Relaxed point defects in NaYS2 (R-3m)

Each is one defect in a periodic cell, named by the atoms that it adds and removes. Nearby atoms may have rearranged, and its site needn't be the most stable one. Unless it was free, the lattice is the bulk crystal's, which may come from another functional.

One Y vacancy (Na12S24Y11, charge -3), relaxed in r2SCAN:
47
Lattice="-7.9517 2.2954 -6.6197 -1.9879 -8.0341 -6.6197 -9.9396 1.1477 6.6197" pbc="T T T"
Y -9.943 -3.439 -9.932
S -9.948 -5.75 -8.415
S -5.981 -5.74 -8.44
S -11.906 -2.302 -8.438
S -7.953 -2.318 -8.44
Na -15.959 -4.551 -6.722
Na -5.97 -1.168 -6.636
Na -9.931 -1.134 -6.609
Na -11.862 -4.635 -6.518
Na -8.026 -4.64 -6.53
S -7.813 -6.959 -4.909
S -9.929 -3.293 -4.908
S -3.953 -6.897 -4.809
S -17.882 -3.44 -4.831
S -13.923 -3.449 -4.843
S -5.953 -3.445 -4.846
S -11.936 -0.013 -4.798
S -7.947 0.019 -4.81
Y -6.069 -5.751 -3.309
Y -13.804 -5.741 -3.319
Y -11.872 -2.393 -3.314
Y -8.007 -2.389 -3.311
Y -15.886 -2.293 -3.305
Y -3.973 -2.3 -3.314
Y -9.955 1.137 -3.321
Y -5.958 1.135 -3.314
Y -13.965 1.24 -3.313
S -1.997 -1.157 -1.78
S -13.903 -1.145 -1.83
S -9.933 -1.146 -1.786
S -5.952 -1.135 -1.818
S -11.919 2.293 -1.78
S -12.065 -4.525 -1.722
S -7.798 -4.507 -1.717
S -15.911 2.136 -1.72
Na -11.848 -6.844 -0.1
Na -9.937 -3.523 -0.11
Na -13.932 -3.446 -0.021
Na -5.929 -3.428 -0.005
Na -11.958 -0.024 -0.005
Na -3.958 -0.01 0.013
Na -7.958 0.067 0.101
S -10.088 1.058 1.705
S -11.934 -2.32 1.809
S -7.955 -2.305 1.779
S -13.934 1.146 1.808
Y -9.884 -1.057 3.3

One interstitial S atom (Na12S25Y12, charge -2), loosely relaxed in r2SCAN:
49
Lattice="-7.9517 2.2954 -6.6197 -1.9879 -8.0341 -6.6197 -9.9396 1.1477 6.6197" pbc="T T T"
Na -9.944 -5.741 -13.182
Y -9.947 -3.51 -9.752
S -5.939 -5.726 -8.381
S -11.928 -2.254 -8.36
S -7.93 -2.28 -8.38
S -10.048 -5.801 -8.265
Na -3.98 -4.671 -6.62
Na -15.95 -4.604 -6.58
Na -11.927 -4.554 -6.572
Na -7.949 -4.59 -6.556
Na -13.867 -1.119 -6.611
Na -9.928 -1.112 -6.602
Na -6.033 -1.11 -6.627
S -7.863 -6.859 -4.782
S -3.993 -6.95 -4.756
S -13.93 -3.457 -4.848
S -9.871 -3.383 -4.782
S -5.951 -3.433 -4.837
S -11.955 -0.014 -4.789
S -8.012 0.017 -4.758
S -17.926 -3.463 -4.727
Y -3.847 -2.221 -3.475
Y -13.903 -5.854 -3.441
Y -5.908 -5.697 -3.283
Y -11.928 -2.354 -3.344
Y -15.947 -2.318 -3.312
Y -7.89 -2.268 -3.284
Y -9.952 1.138 -3.291
Y -13.969 1.175 -3.341
Y -9.835 -5.677 -3.15
Y -6.025 1.175 -3.133
S -13.963 -1.178 -1.86
S -11.94 -4.59 -1.785
S -9.923 -1.208 -1.809
S -15.91 2.288 -1.785
S -11.968 2.337 -1.81
S -7.84 -4.527 -1.706
S -5.93 -1.169 -1.742
S -1.965 -1.137 -1.633
Na -11.967 -0.025 -0.652
Na -9.974 -3.48 0.039
Na -7.919 -0.019 0.046
Na -3.937 -0.011 0.015
S -11.975 -2.793 1.812
S -7.971 -2.3 1.769
S -11.886 0.024 1.763
S -14.371 1.354 1.811
S -9.467 1.42 1.818
Y -10.031 -1.078 3.177

One interstitial Y atom (Na12S24Y13, charge +3), loosely relaxed in r2SCAN:
49
Lattice="-7.9517 2.2954 -6.6197 -1.9879 -8.0341 -6.6197 -9.9396 1.1477 6.6197" pbc="T T T"
Y -9.969 -3.516 -9.87
S -5.989 -5.757 -8.477
S -7.978 -2.307 -8.475
S -9.984 -5.764 -8.379
S -11.922 -2.357 -8.311
Na -3.992 -5.33 -6.776
Na -6.611 -0.794 -6.772
Na -15.908 -4.557 -6.655
Na -7.977 -4.605 -6.663
Na -19.844 -4.571 -6.59
Na -11.887 -4.565 -6.575
Na -9.941 -1.185 -6.551
Na -13.98 -1.179 -6.548
S -11.942 -0.008 -4.856
S -3.99 -6.932 -4.751
S -7.907 -6.821 -4.842
S -17.961 -3.484 -4.841
S -13.927 -3.48 -4.848
S -9.861 -3.438 -4.841
S -5.881 -3.396 -4.79
S -7.999 0.01 -4.751
Y -15.986 -2.343 -3.429
Y -11.872 -2.336 -3.425
Y -13.923 1.216 -3.425
Y -13.851 -5.706 -3.308
Y -9.864 -5.696 -3.294
Y -9.986 1.12 -3.305
Y -6.043 1.158 -3.252
Y -5.958 -5.772 -3.245
Y -7.977 -2.273 -3.246
Y -3.955 -2.284 -2.809
S -13.938 -1.161 -2.005
S -11.889 -4.574 -1.817
S -7.904 -4.563 -1.783
S -9.965 -1.188 -1.798
S -15.87 2.318 -1.815
S -11.973 2.293 -1.8
S -6.014 -1.11 -1.693
S -1.898 -1.097 -1.707
Na -11.276 0.376 -0.12
Na -9.915 -3.465 -0.033
Na -7.907 0.021 0.045
Na -4.007 0.016 0.068
Y -13.906 -1.142 0.533
S -11.997 -2.256 1.843
S -7.992 -2.286 1.773
S -13.915 1.07 1.843
S -9.862 1.193 1.861
Y -9.88 -1.109 3.313

Y in place of one Na atom (Na11S24Y13, charge +2), loosely relaxed in r2SCAN:
48
Lattice="-7.9517 2.2954 -6.6197 -1.9879 -8.0341 -6.6197 -9.9396 1.1477 6.6197" pbc="T T T"
Y -9.94 -3.418 -9.894
S -9.944 -5.741 -8.439
S -5.969 -5.729 -8.436
S -11.939 -2.308 -8.435
S -7.943 -2.309 -8.437
Na -15.831 -4.584 -6.616
Na -11.921 -4.606 -6.619
Na -7.969 -4.599 -6.637
Na -4.014 -4.531 -6.619
Na -9.983 -1.212 -6.622
S -3.914 -6.925 -4.918
S -17.954 -3.475 -4.917
S -7.954 0.069 -4.917
S -7.957 -6.902 -4.809
S -13.903 -3.441 -4.805
S -9.956 -3.444 -4.812
S -5.971 -3.445 -4.832
S -11.93 -0.006 -4.817
Y -13.936 -5.731 -3.348
Y -9.927 -5.73 -3.348
Y -5.988 -5.727 -3.313
Y -15.877 -2.279 -3.302
Y -11.923 -2.268 -3.31
Y -7.958 -2.327 -3.312
Y -4.001 -2.316 -3.321
Y -13.887 1.132 -3.309
Y -9.96 1.137 -3.274
Y -5.944 1.139 -3.276
S -7.949 -4.593 -1.811
S -5.978 -1.151 -1.82
S -13.911 -1.15 -1.791
S -9.923 -1.15 -1.811
S -11.925 2.312 -1.81
S -11.927 -4.661 -1.703
S -1.925 -1.114 -1.703
S -15.966 2.329 -1.708
Na -9.898 -3.38 0.001
Na -5.966 -3.443 -0.003
Na -15.868 -0.062 -0.002
Na -11.916 0.005 0.012
Na -7.956 0.007 -0.001
Na -4.053 -0.004 -0.004
S -11.934 -2.286 1.81
S -7.94 -2.284 1.814
S -13.911 1.133 1.815
S -9.939 1.146 1.814
Y -9.942 -1.175 3.27
Y -9.938 1.147 6.619
